Relaxed structures from a DFT study of these cases:
- MoF6 adsorbed on a full inhibitor layer of butylphosphonic acid (bound by BuPO3H2 + OH* → PC4H10O3* + H2O; 3.4 per nm²) on amorphous SiO2 with 4.1 OH per nm²
- the reaction [C4H9O3P]H* + MoF6 → [C4H9O3P]MoF5* + HF at a full inhibitor layer of butylphosphonic acid (bound by BuPO3H2 + OH* → PC4H10O3* + H2O; 3.4 per nm²) on amorphous SiO2 with 4.1 OH per nm²
- the reaction MoF6 → MoF5* + F* at a full inhibitor layer of butylphosphonic acid (bound by BuPO3H2 + OH* → PC4H10O3* + H2O; 3.4 per nm²) on amorphous SiO2 with 4.1 OH per nm²
- the reaction O-H* + MoF6 → O-MoF5* + HF at a full inhibitor layer of butylphosphonic acid (bound by BuPO3H2 + OH* → PC4H10O3* + H2O; 3.4 per nm²) on amorphous SiO2 with 4.1 OH per nm²
- MoF6 adsorbed on a full inhibitor layer of butylphosphonic acid (bound by BuPO3H2 + OH* → PC4H10O3* + H2O; 3.4 per nm²), less one molecule per cell, on amorphous SiO2 with 4.1 OH per nm²
- the reaction [C4H9O3P]H* + MoF6 → [C4H9O3P]MoF5* + HF at a full inhibitor layer of butylphosphonic acid (bound by BuPO3H2 + OH* → PC4H10O3* + H2O; 3.4 per nm²), less one molecule per cell, on amorphous SiO2 with 4.1 OH per nm²
- the reaction O-H* + MoF6 → O-MoF5* + HF at a full inhibitor layer of butylphosphonic acid (bound by BuPO3H2 + OH* → PC4H10O3* + H2O; 3.4 per nm²), less one molecule per cell, on amorphous SiO2 with 4.1 OH per nm²
- the reaction MoF6 → MoF5* + F* at a full inhibitor layer of butylphosphonic acid (bound by BuPO3H2 + OH* → PC4H10O3* + H2O; 3.4 per nm²), less one molecule per cell, on amorphous SiO2 with 4.1 OH per nm²

They can include metastable forms and reference structures, such as a clean host or a free molecule. Learned potentials proposed many of the starting structures, and made any amorphous part.

A slab (C16H48O68P4Si29), relaxed in r2SCAN+rVV10 with the first 34 atoms held:
165
Lattice="12.0481 0 0 -0.1842 12.0409 0 0 0 30" pbc="T T F"
H 6.495 8.504 6
H 1.397 2.37 6.221
H 5.891 4.253 6.189
H 11.44 11.547 6.236
O 0.269 11.591 6.618
O 0.771 2.226 6.933
O 8.161 3.645 7.092
H 10.633 4.226 7.212
Si 6.606 3.958 7.436
Si 6.571 8.685 7.449
Si 0.771 0.764 7.654
O 7.192 10.182 7.744
H 2.94 4.14 7.884
Si 9.444 3.98 8.027
O 5.941 2.668 8.148
O 7.549 7.546 8.092
O 5.076 8.57 8.086
O 2.237 0.405 8.21
O 6.488 5.182 8.481
O 9.145 0.083 8.704
O 11.695 0.874 8.784
O 9.067 5.368 8.81
O 3.884 10.753 8.875
O 9.703 2.679 8.951
Si 7.654 6.183 8.968
Si 7.948 10.878 9.001
Si 3.326 0.06 9.346
Si 10.2 1.178 9.301
Si 4.285 9.267 9.312
O 8.806 9.659 9.647
O 2.968 8.441 9.835
O 6.863 11.426 10.101
O 5.329 9.28 10.562
O 2.308 11.819 10.685
Si 2.991 4.301 9.332
O 2.981 5.897 9.471
O 4.471 1.166 9.663
Si 5.354 2.526 9.663
O 4.363 3.75 9.981
O 1.78 3.609 10.162
O 7.314 6.464 10.522
Si 2.84 7.026 10.585
O 6.527 2.673 10.786
O 10.337 1.094 10.905
Si 9.21 9.477 11.207
O 1.417 6.81 11.33
O 10.715 9.98 11.41
O 11.729 3.265 11.592
O 4.137 7.036 11.575
Si 1.297 3.325 11.687
O 9.004 7.972 11.748
Si 7.109 11.479 11.717
O 9.047 3.162 11.796
Si 10.456 2.343 11.946
Si 4.958 8.408 11.908
O 7.9 0.883 12.028
Si 7.59 2.461 11.991
Si 7.681 7.069 11.966
Si 2.013 0.311 12.128
O 8.216 10.383 12.086
O 1.982 1.94 12.215
O 0.32 11.845 12.309
O 6.382 7.918 12.541
O 1.694 4.582 12.662
Si 11.469 10.58 12.701
Si 1.183 6.125 12.791
O 5.906 11.248 12.779
O 3.975 9.259 12.86
O 7.966 5.923 13.053
O 0.37 9.362 13.173
O 2.753 11.639 13.255
O 10.76 1.753 13.419
O 11.713 6.16 13.381
O 7.066 2.81 13.492
H 5.636 6.725 13.793
O 1.944 7.174 13.789
O 10.394 11.15 13.79
Si 3.368 10.303 13.946
Si 1.157 8.517 14.307
Si 10.24 0.585 14.394
O 5.137 6.119 14.367
Si 5.959 11.308 14.437
Si 8.555 5.684 14.547
O 9.244 4.233 14.58
O 8.688 0.915 14.661
Si 7.373 1.861 14.783
O 6.159 0.81 14.907
Si 11.257 6.623 14.892
O 9.661 6.834 14.872
O 2.275 9.529 14.871
O 4.55 10.711 14.942
O 7.149 10.387 15.007
O -0.004 7.995 15.313
H 9.664 3.891 15.394
O 7.326 5.861 15.608
H 7.778 10.725 15.657
O 11.009 0.64 15.828
P 5.762 5.928 15.804
O 11.763 5.491 15.945
H 1.653 11.555 16.123
O 7.485 2.719 16.162
H 5.78 8.276 16.174
H 3.372 7.352 16.252
O 5.157 4.731 16.418
H 3.722 1.144 16.461
H 1.248 1.085 16.613
O 10.731 3.477 16.775
C 5.465 7.404 16.759
C 1.821 0.22 16.96
H 11.658 10.267 17.018
C 3.984 7.486 17.15
H 3.812 9.627 17.142
H 5.321 3.492 17.219
H 2.053 4.586 17.2
O 9.029 11.557 17.209
P 10.598 0.217 17.308
C 3.232 0.661 17.306
P 11.083 4.925 17.278
H 10.685 2.673 17.429
H 8.389 0.107 17.551
P 7.044 2.298 17.646
H 6.115 7.355 17.638
H 3.675 11.86 17.608
O 5.535 2.641 17.737
O 9.933 5.741 17.699
H 1.379 3.069 17.771
H 3.751 6.645 17.81
C 3.605 8.8 17.826
C 11.6 11.023 17.809
O 7.268 0.843 17.901
H 2.521 8.796 17.981
H 3.23 1.375 18.131
C 1.621 4.093 18.075
C 0.928 11.608 18.141
O 10.623 1.433 18.178
H 8.272 4.27 18.171
C 0.34 4.813 18.492
H 1.555 10.801 18.532
C 7.976 3.373 18.723
H 11.162 10.531 18.683
H 3.576 3.624 18.812
H 0.549 5.844 18.8
H 1.001 0.296 18.95
H 8.893 2.825 18.951
H 5.712 4.947 19.025
H 5.392 9.122 19.029
C 2.652 4.054 19.203
C 4.31 9.037 19.154
H 11.922 4.325 19.355
H 2.895 5.08 19.507
H 7.112 5.854 19.571
H 3.968 9.962 19.621
C 6.421 5.051 19.852
H 4.117 8.218 19.853
C 7.224 3.764 20.007
H 1.902 2.241 20.123
H 6.566 2.953 20.337
C 2.201 3.251 20.417
H 7.959 3.902 20.805
H 1.352 3.711 20.926
H 5.128 6.36 21.009
H 3.005 3.157 21.148
C 5.675 5.422 21.124
H 4.954 4.647 21.395
H 6.364 5.542 21.964

A slab (C16F6H48MoO68P4Si29), relaxed in r2SCAN+rVV10 with the first 34 atoms held:
172
Lattice="12.0481 0 0 -0.1842 12.0409 0 0 0 30" pbc="T T F"
H 6.495 8.504 6
H 1.397 2.37 6.221
H 5.891 4.253 6.189
H 11.44 11.547 6.236
O 0.269 11.591 6.618
O 0.771 2.226 6.933
O 8.161 3.645 7.092
H 10.633 4.226 7.212
Si 6.606 3.958 7.436
Si 6.571 8.685 7.449
Si 0.771 0.764 7.654
O 7.192 10.182 7.744
H 2.94 4.14 7.884
Si 9.444 3.98 8.027
O 5.941 2.668 8.148
O 7.549 7.546 8.092
O 5.076 8.57 8.086
O 2.237 0.405 8.21
O 6.488 5.182 8.481
O 9.145 0.083 8.704
O 11.695 0.874 8.784
O 9.067 5.368 8.81
O 3.884 10.753 8.875
O 9.703 2.679 8.951
Si 7.654 6.183 8.968
Si 7.948 10.878 9.001
Si 3.326 0.06 9.346
Si 10.2 1.178 9.301
Si 4.285 9.267 9.312
O 8.806 9.659 9.647
O 2.968 8.441 9.835
O 6.863 11.426 10.101
O 5.329 9.28 10.562
O 2.308 11.819 10.685
Si 2.979 4.296 9.341
O 2.907 5.887 9.522
O 4.466 1.174 9.664
Si 5.355 2.532 9.667
O 4.366 3.764 9.977
O 1.787 3.563 10.165
O 7.247 6.519 10.48
Si 2.801 7.041 10.617
O 6.526 2.672 10.798
O 10.351 1.094 10.906
Si 9.219 9.458 11.215
O 1.371 6.84 11.392
O 10.729 9.913 11.517
O 11.715 3.292 11.594
O 4.114 7.038 11.592
Si 1.284 3.315 11.689
O 8.969 7.951 11.749
Si 7.125 11.481 11.707
O 9.051 3.158 11.825
Si 7.61 7.085 11.931
Si 4.955 8.409 11.907
O 7.9 0.887 12.048
Si 10.461 2.34 11.951
Si 7.587 2.466 12.011
Si 2.039 0.285 12.149
O 8.245 10.399 12.081
O 1.915 1.911 12.23
O 0.416 11.679 12.43
O 6.385 7.991 12.538
O 1.703 4.585 12.649
O 5.914 11.225 12.743
O 3.957 9.278 12.821
Si 11.46 10.498 12.839
O 7.804 5.832 12.911
Si 1.214 6.127 12.86
O 2.893 11.716 13.239
O 10.794 1.744 13.413
O 0.227 9.224 13.436
O 7.073 2.833 13.511
O 11.867 6.126 13.73
O 2.107 7.193 13.757
Si 3.457 10.356 13.918
O 10.394 11.174 13.875
Si 10.247 0.628 14.441
Si 1.302 8.499 14.408
Si 6.04 11.278 14.398
Si 7.702 5.737 14.517
O 8.722 1.032 14.718
H 3.411 6.139 14.703
O 6.19 0.775 14.849
Si 7.353 1.881 14.813
O 2.356 9.615 14.846
H 7.477 9.576 14.832
O 8.825 4.664 14.921
O 4.66 10.644 14.93
O 6.186 5.364 14.977
F 7.886 7.244 15.016
O 7.327 10.515 14.976
O 3.714 5.411 15.274
Si 11.753 6.457 15.348
O 0.518 7.841 15.643
H 5.007 7.988 15.614
H 1.67 11.973 15.586
H 3.648 1.667 15.837
O 11.014 0.776 15.871
H 8.964 4.578 15.873
O 10.273 6.705 15.915
P 5.064 5.647 16.06
O 7.313 2.731 16.199
O 0.405 5.251 16.184
H 1.23 1.379 16.348
C 1.91 0.54 16.496
C 5.15 7.371 16.51
C 3.31 1.089 16.7
H -0.081 10.345 16.669
H 4.044 0.301 16.882
H 6.162 7.562 16.876
F 9.901 8.803 17.085
H 3.756 9.771 17.14
O 5.133 4.742 17.222
H 3.115 7.423 17.239
P 10.827 0.143 17.311
F 8.373 5.76 17.261
O 9.308 11.462 17.411
O 0.087 3.191 17.525
C -0.072 11.031 17.521
H 8.403 12.024 17.543
H 3.327 1.751 17.566
P -0.003 4.678 17.626
C 4.114 7.704 17.591
H 6.184 9.746 17.645
O 7.411 0.663 17.702
P 7.152 2.132 17.686
Mo 9.695 7.065 17.707
C 1.282 11.734 17.685
H 5.394 3.357 17.774
O 10.623 5.177 17.923
H 2.03 10.96 17.868
H 11.468 2.181 17.996
C 4.107 9.178 17.989
O 5.695 2.445 18.107
F 8.057 7.893 18.059
H 9.232 3.136 18.152
F 11.46 7.501 18.207
O 10.93 1.285 18.319
H 2.734 3.904 18.282
H 1.57 6.263 18.376
H 11.733 10.425 18.398
H 4.327 7.084 18.468
C 5.453 9.711 18.456
H 1.441 0.318 18.584
C 8.278 3.082 18.681
H 7.89 4.102 18.733
C 1.188 5.334 18.803
H 3.365 9.3 18.785
H 5.356 10.729 18.835
C 2.321 4.373 19.179
H 5.879 9.09 19.249
F 9.576 6.772 19.528
H 3.137 4.966 19.604
H 1.134 2.666 19.746
H 0.612 5.621 19.689
H 3.569 1.959 19.815
H 8.797 1.45 19.992
C 8.488 2.495 20.078
C 1.903 3.307 20.187
H 10.477 3.269 20.258
H 7.545 2.504 20.633
C 3.079 2.459 20.653
C 9.552 3.273 20.845
H 9.251 4.322 20.929
H 3.834 3.076 21.146
H 1.437 3.798 21.05
H 2.758 1.694 21.362
H 10.151 1.647 22.145
C 9.817 2.684 22.223
H 8.913 2.695 22.837
H 10.587 3.244 22.755

A slab (C16F6H48MoO68P4Si29), relaxed in r2SCAN+rVV10 with the first 34 atoms held:
172
Lattice="12.0481 0 0 -0.1842 12.0409 0 0 0 30" pbc="T T F"
H 6.495 8.504 6
H 1.397 2.37 6.221
H 5.891 4.253 6.189
H 11.44 11.547 6.236
O 0.269 11.591 6.618
O 0.771 2.226 6.933
O 8.161 3.645 7.092
H 10.633 4.226 7.212
Si 6.606 3.958 7.436
Si 6.571 8.685 7.449
Si 0.771 0.764 7.654
O 7.192 10.182 7.744
H 2.94 4.14 7.884
Si 9.444 3.98 8.027
O 5.941 2.668 8.148
O 7.549 7.546 8.092
O 5.076 8.57 8.086
O 2.237 0.405 8.21
O 6.488 5.182 8.481
O 9.145 0.083 8.704
O 11.695 0.874 8.784
O 9.067 5.368 8.81
O 3.884 10.753 8.875
O 9.703 2.679 8.951
Si 7.654 6.183 8.968
Si 7.948 10.878 9.001
Si 3.326 0.06 9.346
Si 10.2 1.178 9.301
Si 4.285 9.267 9.312
O 8.806 9.659 9.647
O 2.968 8.441 9.835
O 6.863 11.426 10.101
O 5.329 9.28 10.562
O 2.308 11.819 10.685
Si 2.979 4.296 9.341
O 2.907 5.888 9.52
O 4.466 1.175 9.665
Si 5.355 2.533 9.666
O 4.366 3.764 9.976
O 1.787 3.565 10.167
O 7.247 6.517 10.48
Si 2.803 7.04 10.617
O 6.527 2.675 10.796
O 10.35 1.094 10.906
Si 9.22 9.459 11.216
O 1.376 6.837 11.396
O 10.731 9.911 11.52
O 11.716 3.289 11.596
O 4.117 7.037 11.59
Si 1.285 3.314 11.691
O 8.97 7.952 11.747
Si 7.126 11.483 11.707
O 9.052 3.158 11.827
Si 7.612 7.087 11.93
Si 4.956 8.409 11.907
O 7.898 0.889 12.047
Si 10.461 2.338 11.953
Si 7.587 2.468 12.01
Si 2.037 0.284 12.149
O 8.247 10.401 12.081
O 1.917 1.91 12.231
O 0.412 11.682 12.426
O 6.386 7.993 12.537
O 1.704 4.582 12.653
O 5.913 11.225 12.741
O 3.957 9.277 12.821
Si 11.462 10.498 12.841
O 7.808 5.837 12.914
Si 1.217 6.126 12.864
O 2.888 11.711 13.24
O 10.793 1.741 13.414
O 0.235 9.229 13.438
O 7.068 2.838 13.509
O 11.868 6.127 13.731
O 2.11 7.189 13.763
Si 3.458 10.354 13.919
O 10.394 11.173 13.877
Si 10.241 0.626 14.441
Si 1.306 8.497 14.412
Si 6.041 11.28 14.396
Si 7.703 5.757 14.52
O 8.716 1.032 14.711
O 6.187 0.777 14.847
Si 7.349 1.884 14.809
H 3.41 6.142 14.761
H 7.48 9.579 14.826
O 8.814 4.677 14.933
O 2.363 9.61 14.851
O 4.662 10.645 14.928
O 6.18 5.41 14.98
F 7.905 7.266 15.009
O 7.328 10.518 14.972
O 3.719 5.435 15.353
Si 11.757 6.455 15.35
O 0.521 7.84 15.645
H 5.017 8.029 15.616
H 1.628 11.934 15.587
H 3.611 1.632 15.7
O 10.996 0.776 15.876
H 8.948 4.592 15.886
O 10.281 6.707 15.922
P 5.089 5.695 16.095
O 7.311 2.735 16.195
O 0.407 5.243 16.18
H 1.199 1.387 16.264
C 1.88 0.558 16.455
C 5.169 7.426 16.52
C 3.282 1.118 16.606
H 4.017 0.344 16.837
H -0.084 10.369 16.763
H 6.182 7.626 16.878
F 9.923 8.812 17.083
H 3.75 9.824 17.125
P 10.799 0.175 17.328
O 5.205 4.806 17.265
F 8.387 5.778 17.278
H 3.138 7.471 17.259
H 3.307 1.841 17.421
O 9.291 11.471 17.428
O 0.115 3.202 17.566
P 0.017 4.691 17.637
C 4.136 7.766 17.602
H 6.19 9.811 17.629
C -0.08 11.096 17.581
H 8.389 12.027 17.557
O 7.39 0.679 17.715
P 7.123 2.145 17.683
Mo 9.715 7.078 17.716
C 1.264 11.829 17.7
H 5.38 3.379 17.77
O 10.642 5.187 17.937
H 2.023 11.079 17.933
H 11.438 2.217 18.003
C 4.113 9.246 17.979
O 5.653 2.449 18.068
F 8.084 7.915 18.078
H 9.176 3.19 18.188
H 2.751 3.933 18.243
F 11.482 7.513 18.203
O 10.857 1.342 18.31
H 1.581 6.301 18.351
C 5.454 9.804 18.434
H 4.358 7.16 18.486
H 11.739 10.531 18.489
H 1.414 0.47 18.555
C 8.211 3.121 18.693
H 7.8 4.133 18.728
C 1.218 5.37 18.788
H 3.373 9.369 18.777
H 5.351 10.836 18.772
C 2.37 4.422 19.145
H 5.871 9.215 19.255
H 3.199 5.025 19.527
F 9.606 6.79 19.538
H 3.553 1.945 19.723
H 0.657 5.654 19.683
H 1.168 2.763 19.809
H 8.726 1.508 20.031
C 8.395 2.548 20.1
C 1.988 3.379 20.19
H 10.366 3.353 20.336
C 3.162 2.492 20.582
H 7.436 2.542 20.629
C 9.42 3.355 20.889
H 9.101 4.401 20.94
H 3.985 3.088 20.985
H 1.601 3.894 21.077
H 2.873 1.765 21.343
H 9.991 1.766 22.247
C 9.639 2.799 22.288
H 10.378 3.382 22.838
H 8.711 2.809 22.865

A slab (C16H48O68P4Si29), relaxed in r2SCAN+rVV10 with the first 34 atoms held:
165
Lattice="12.0481 0 0 -0.1842 12.0409 0 0 0 30" pbc="T T F"
H 6.495 8.504 6
H 1.397 2.37 6.221
H 5.891 4.253 6.189
H 11.44 11.547 6.236
O 0.269 11.591 6.618
O 0.771 2.226 6.933
O 8.161 3.645 7.092
H 10.633 4.226 7.212
Si 6.606 3.958 7.436
Si 6.571 8.685 7.449
Si 0.771 0.764 7.654
O 7.192 10.182 7.744
H 2.94 4.14 7.884
Si 9.444 3.98 8.027
O 5.941 2.668 8.148
O 7.549 7.546 8.092
O 5.076 8.57 8.086
O 2.237 0.405 8.21
O 6.488 5.182 8.481
O 9.145 0.083 8.704
O 11.695 0.874 8.784
O 9.067 5.368 8.81
O 3.884 10.753 8.875
O 9.703 2.679 8.951
Si 7.654 6.183 8.968
Si 7.948 10.878 9.001
Si 3.326 0.06 9.346
Si 10.2 1.178 9.301
Si 4.285 9.267 9.312
O 8.806 9.659 9.647
O 2.968 8.441 9.835
O 6.863 11.426 10.101
O 5.329 9.28 10.562
O 2.308 11.819 10.685
Si 2.992 4.296 9.332
O 2.978 5.89 9.48
O 4.468 1.167 9.664
Si 5.35 2.526 9.654
O 4.363 3.749 9.984
O 1.787 3.587 10.157
O 7.316 6.468 10.515
Si 2.861 7.028 10.587
O 6.541 2.677 10.749
O 10.336 1.102 10.907
Si 9.215 9.488 11.211
O 1.428 6.822 11.328
O 10.709 10.006 11.471
O 11.734 3.27 11.583
O 4.156 7.024 11.578
Si 1.303 3.304 11.68
O 9.032 7.976 11.731
Si 7.109 11.485 11.714
O 9.04 3.176 11.794
Si 10.45 2.36 11.935
Si 4.992 8.394 11.922
O 7.885 0.897 12.031
Si 7.58 2.476 11.967
Si 7.692 7.09 11.95
Si 2.017 0.285 12.142
O 8.223 10.4 12.087
O 1.978 1.919 12.224
O 0.327 11.823 12.359
O 6.443 7.981 12.504
O 1.709 4.572 12.647
Si 1.179 6.109 12.764
Si 11.43 10.603 12.785
O 5.897 11.245 12.762
O 3.969 9.234 12.85
O 8.023 5.923 13.001
O 11.704 6.131 13.342
O 0.274 9.36 13.322
O 2.751 11.597 13.267
O 10.746 1.797 13.417
O 6.988 2.864 13.431
O 1.937 7.139 13.796
O 10.363 11.23 13.859
Si 3.376 10.259 13.954
Si 10.172 0.681 14.416
Si 1.142 8.474 14.363
Si 5.942 11.343 14.414
Si 8.499 5.679 14.52
O 8.62 1.04 14.656
Si 7.276 1.945 14.746
O 9.094 4.193 14.682
O 6.083 0.859 14.838
H 4.109 6.488 14.773
O 4.995 6.87 14.826
Si 11.272 6.504 14.879
O 9.68 6.743 14.934
O 2.292 9.471 14.895
O 4.57 10.677 14.935
O 7.189 10.518 15.017
O 0.029 7.847 15.377
O 7.223 5.941 15.494
H 9.35 4.083 15.637
H 7.747 10.925 15.694
O 11.796 5.292 15.845
O 10.871 0.817 15.879
H 1.28 11.697 15.913
O 7.253 2.822 16.121
P 5.843 6.383 16.083
H 6.658 8.569 16.283
H 3.601 0.872 16.424
H 1.158 1.111 16.835
O 5.152 5.318 16.844
H 11.24 10.308 16.796
C 1.616 0.121 16.894
C 6.243 7.853 17.002
H 4.23 8.624 17.079
C 3.101 0.267 17.18
O 9.774 4.56 17.181
P 11.246 4.742 17.24
H 3.408 11.335 17.204
P 10.463 0.345 17.343
H 5.068 3.744 17.266
O 8.834 11.795 17.254
O 5.186 2.79 17.546
O 0.01 3.441 17.472
H 8.188 0.32 17.556
P 6.7 2.411 17.562
H 5.646 10.539 17.624
H 1.74 6.103 17.691
H 7.054 7.57 17.68
C 11.323 10.97 17.666
O 6.915 0.959 17.833
H 11.49 2.656 17.809
C 5.07 8.468 17.765
C 0.736 11.324 17.962
H 3.267 0.754 18.143
H 11.298 6.911 18.096
H 1.288 10.387 18.093
O 10.637 1.483 18.284
H 7.44 4.497 18.374
C 11.751 5.975 18.439
C 5.438 9.805 18.408
H 4.73 7.762 18.53
H 10.873 10.441 18.511
H 8.589 3.214 18.694
C 7.528 3.466 18.727
C 1.215 6.139 18.652
H 7.549 9.49 18.841
H 4.563 10.182 18.944
H 0.786 11.853 18.919
H 3.88 5.36 18.998
H 1.394 7.142 19.056
H 1.699 4.11 19.183
H 11.254 5.718 19.38
C 6.623 9.74 19.362
C 1.812 5.11 19.607
H 6.778 10.708 19.84
C 3.279 5.383 19.91
C 6.959 3.31 20.138
H 5.89 3.54 20.137
H 6.463 8.993 20.146
H 3.408 6.365 20.373
H 7.057 2.268 20.46
H 1.234 5.12 20.539
H 3.682 4.636 20.597
H 7.583 5.258 20.789
H 8.744 3.987 21.122
C 7.674 4.22 21.13
C 7.122 4.088 22.541
H 6.059 4.341 22.569
H 7.228 3.065 22.908
H 7.639 4.748 23.239

A slab (C16F5H47MoO68P4Si29), relaxed in r2SCAN+rVV10 with the first 34 atoms held:
170
Lattice="12.0481 0 0 -0.1842 12.0409 0 0 0 30" pbc="T T F"
H 6.495 8.504 6
H 1.397 2.37 6.221
H 5.891 4.253 6.189
H 11.44 11.547 6.236
O 0.269 11.591 6.618
O 0.771 2.226 6.933
O 8.161 3.645 7.092
H 10.633 4.226 7.212
Si 6.606 3.958 7.436
Si 6.571 8.685 7.449
Si 0.771 0.764 7.654
O 7.192 10.182 7.744
H 2.94 4.14 7.884
Si 9.444 3.98 8.027
O 5.941 2.668 8.148
O 7.549 7.546 8.092
O 5.076 8.57 8.086
O 2.237 0.405 8.21
O 6.488 5.182 8.481
O 9.145 0.083 8.704
O 11.695 0.874 8.784
O 9.067 5.368 8.81
O 3.884 10.753 8.875
O 9.703 2.679 8.951
Si 7.654 6.183 8.968
Si 7.948 10.878 9.001
Si 3.326 0.06 9.346
Si 10.2 1.178 9.301
Si 4.285 9.267 9.312
O 8.806 9.659 9.647
O 2.968 8.441 9.835
O 6.863 11.426 10.101
O 5.329 9.28 10.562
O 2.308 11.819 10.685
Si 3.007 4.294 9.332
O 3.009 5.889 9.472
O 4.468 1.164 9.661
Si 5.358 2.516 9.657
O 4.372 3.741 9.99
O 1.794 3.597 10.159
O 7.316 6.464 10.516
Si 2.871 7.025 10.579
O 6.55 2.641 10.752
O 10.339 1.099 10.91
Si 9.209 9.481 11.209
O 1.426 6.808 11.294
O 10.703 10.005 11.464
O 11.728 3.269 11.574
O 4.155 7.027 11.583
Si 1.296 3.305 11.675
O 9.037 7.967 11.726
Si 7.1 11.474 11.718
O 9.034 3.161 11.803
Si 10.448 2.358 11.938
Si 7.689 7.093 11.949
Si 4.99 8.401 11.923
Si 7.576 2.452 11.986
Si 2.012 0.282 12.14
O 7.901 0.874 12.064
O 8.209 10.38 12.084
O 1.965 1.918 12.224
O 0.321 11.82 12.361
O 6.443 7.987 12.495
O 1.684 4.574 12.65
Si 1.162 6.116 12.734
O 5.873 11.238 12.746
O 3.957 9.236 12.846
Si 11.409 10.609 12.779
O 8.013 5.936 13.012
O 11.676 6.166 13.289
O 2.738 11.597 13.272
O 10.764 1.81 13.431
O 6.976 2.849 13.436
O 0.23 9.367 13.355
O 1.924 7.146 13.761
O 10.324 11.247 13.831
Si 3.375 10.26 13.956
Si 10.16 0.694 14.415
Si 1.132 8.466 14.353
Si 5.948 11.332 14.405
Si 8.475 5.668 14.528
O 9.065 4.185 14.646
O 8.654 1.126 14.738
O 6.096 0.842 14.826
Si 7.252 1.964 14.786
Si 11.262 6.488 14.84
H 4.211 6.684 14.78
O 5.065 7.125 14.885
O 2.277 9.469 14.887
O 7.213 10.508 14.941
O 4.565 10.681 14.936
O 9.675 6.709 14.971
O 0.039 7.802 15.373
O 7.21 5.942 15.512
H 9.41 3.953 15.553
O 11.814 5.228 15.724
H 7.78 10.842 15.664
O 10.98 0.731 15.871
H 1.572 11.975 16.024
O 7.134 2.879 16.113
P 5.901 6.564 16.12
H 11.67 10.097 16.211
H 6.901 8.679 16.281
H 0.311 2.484 16.573
O 5.11 5.589 16.902
O 9.02 11.217 16.865
O 0.571 3.288 17.05
O 10.117 3.808 16.97
P 11.482 4.382 17.022
C 6.471 7.987 17.014
P 10.366 11.778 17.033
C 1.815 0.018 17.117
H 3.744 1.019 17.091
H 5.005 4.016 17.24
H 4.528 8.902 17.196
C 11.616 10.516 17.222
H 3.653 11.316 17.298
H 1.266 0.922 17.398
O 5.045 3.054 17.497
C 3.261 0.163 17.558
P 6.527 2.528 17.57
H 1.584 9.973 17.615
H 1.748 6.004 17.72
H 7.289 7.636 17.651
H 6.122 10.704 17.722
C 5.382 8.674 17.843
H 11.13 9.747 17.831
C 0.955 10.858 17.762
O 6.624 1.105 17.916
H 7.339 4.654 18.238
H 11.176 6.357 18.159
O 10.677 0.706 18.309
C 11.788 5.478 18.393
C 5.878 9.966 18.491
H 3.327 0.304 18.64
H 8.48 3.367 18.592
C 7.425 3.641 18.647
H 5.026 7.976 18.608
C 1.201 5.871 18.66
H 0.899 11.013 18.843
H 7.968 9.474 18.853
H 2.029 3.915 19.047
H 3.952 5.523 19.094
H 5.054 10.403 19.061
H 1.199 6.85 19.15
H 11.34 5.018 19.277
C 7.08 9.787 19.407
C 1.934 4.877 19.556
F 10.675 2.825 19.946
H 7.324 10.736 19.888
C 3.309 5.384 19.965
Mo 10.778 0.997 20.139
F 0.564 1.158 20.059
C 6.903 3.585 20.081
H 5.842 3.852 20.094
H 6.885 9.046 20.188
F 8.961 0.945 20.326
H 6.969 2.557 20.449
H 1.325 4.699 20.45
F 10.732 11.212 20.361
H 3.233 6.343 20.487
H 3.798 4.678 20.638
H 7.594 5.543 20.636
H 8.733 4.256 20.986
C 7.669 4.516 21.013
F 10.91 1.147 21.963
C 7.156 4.452 22.444
H 6.102 4.736 22.494
H 7.243 3.438 22.843
H 7.712 5.12 23.104
